Relaxed crystal structures

SrAu (Cmcm), relaxed in r2SCAN:
{"group": "Cmcm", "cell": {"a": 4.278, "b": 11.58, "c": 4.756}, "sites": [["Sr", "4c", 0, 0.1382, 0.25], ["Au", "4c", 0, 0.4226, 0.25]]}

Au5Sn (R32), relaxed in r2SCAN:
{"group": "R32", "cell": {"a": 5.164, "c": 14.356}, "sites": [["Sn", "3a", 0, 0, 0], ["Au", "6c", 0, 0, 0.3308], ["Au", "9e", 0.329, 0, 0.5]]}

Au5Sn (R32), relaxed in PBE:
{"group": "R32", "cell": {"a": 5.182, "c": 14.645}, "sites": [["Sn", "3a", 0, 0, 0], ["Au", "6c", 0, 0, 0.3291], ["Au", "9e", 0.3266, 0, 0.5]]}

AuZn (Pm-3m), relaxed in r2SCAN:
{"group": "Pm-3m", "cell": {"a": 3.15}, "sites": [["Au", "1a", 0, 0, 0], ["Zn", "1b", 0.5, 0.5, 0.5]]}

SrAu (Pm-3m), relaxed in r2SCAN:
{"group": "Pm-3m", "cell": {"a": 3.803}, "sites": [["Au", "1a", 0, 0, 0], ["Sr", "1b", 0.5, 0.5, 0.5]]}

SrAu2Hg (Fm-3m), relaxed in r2SCAN:
{"group": "Fm-3m", "cell": {"a": 7.265}, "sites": [["Sr", "4a", 0, 0, 0], ["Hg", "4b", 0.5, 0.5, 0.5], ["Au", "8c", 0.25, 0.25, 0.25]]}

SrAu4Tl (F-43m), relaxed in r2SCAN:
{"group": "F-43m", "cell": {"a": 8.073}, "sites": [["Sr", "4a", 0, 0, 0], ["Tl", "4c", 0.25, 0.25, 0.25], ["Au", "16e", 0.6249, 0.6249, 0.6249]]}

Sr2Au3Hg (Cm), relaxed in r2SCAN:
{"group": "Im", "cell": {"a": 7.603, "b": 4.789, "c": 8.417, "beta": 91.16}, "sites": [["Sr", "2a", 0.25, 0, 0.54], ["Sr", "2a", 0.7533, 0, 0.4595], ["Hg", "2a", 0.055, 0, 0.1642], ["Au", "2a", 0.4638, 0, 0.1628], ["Au", "2a", 0.5414, 0, 0.8404], ["Au", "2a", 0.9568, 0, 0.8361]]}

Sr2Au3Hg (P-6m2), relaxed in r2SCAN:
{"group": "P-6m2", "cell": {"a": 4.808, "c": 7.891}, "sites": [["Sr", "2g", 0, 0, 0.2426], ["Au", "1c", "1/3", "2/3", 0], ["Au", "1d", "1/3", "2/3", 0.5], ["Au", "1e", "2/3", "1/3", 0], ["Hg", "1f", "2/3", "1/3", 0.5]]}

SrAu3Hg2 (P6/mmm), relaxed in r2SCAN:
{"group": "P6/mmm", "cell": {"a": 5.82, "c": 4.697}, "sites": [["Sr", "1a", 0, 0, 0], ["Hg", "2c", "1/3", "2/3", 0], ["Au", "3g", 0.5, 0, 0.5]]}

SrLaAu4 (Imm2), relaxed in r2SCAN:
{"group": "Imm2", "cell": {"a": 4.724, "b": 7.631, "c": 8.279}, "sites": [["Sr", "2a", 0, 0, 0.54], ["La", "2b", 0, 0.5, 0.516], ["Au", "4d", 0, 0.2206, 0.1946], ["Au", "4d", 0, 0.248, 0.8621]]}

Sr2AgAu (Amm2), relaxed in r2SCAN:
{"group": "Amm2", "cell": {"a": 4.735, "b": 4.382, "c": 11.721}, "sites": [["Sr", "2a", 0, 0, 0.138], ["Au", "2a", 0, 0, 0.4247], ["Sr", "2b", 0.5, 0, 0.8596], ["Ag", "2b", 0.5, 0, 0.5693]]}
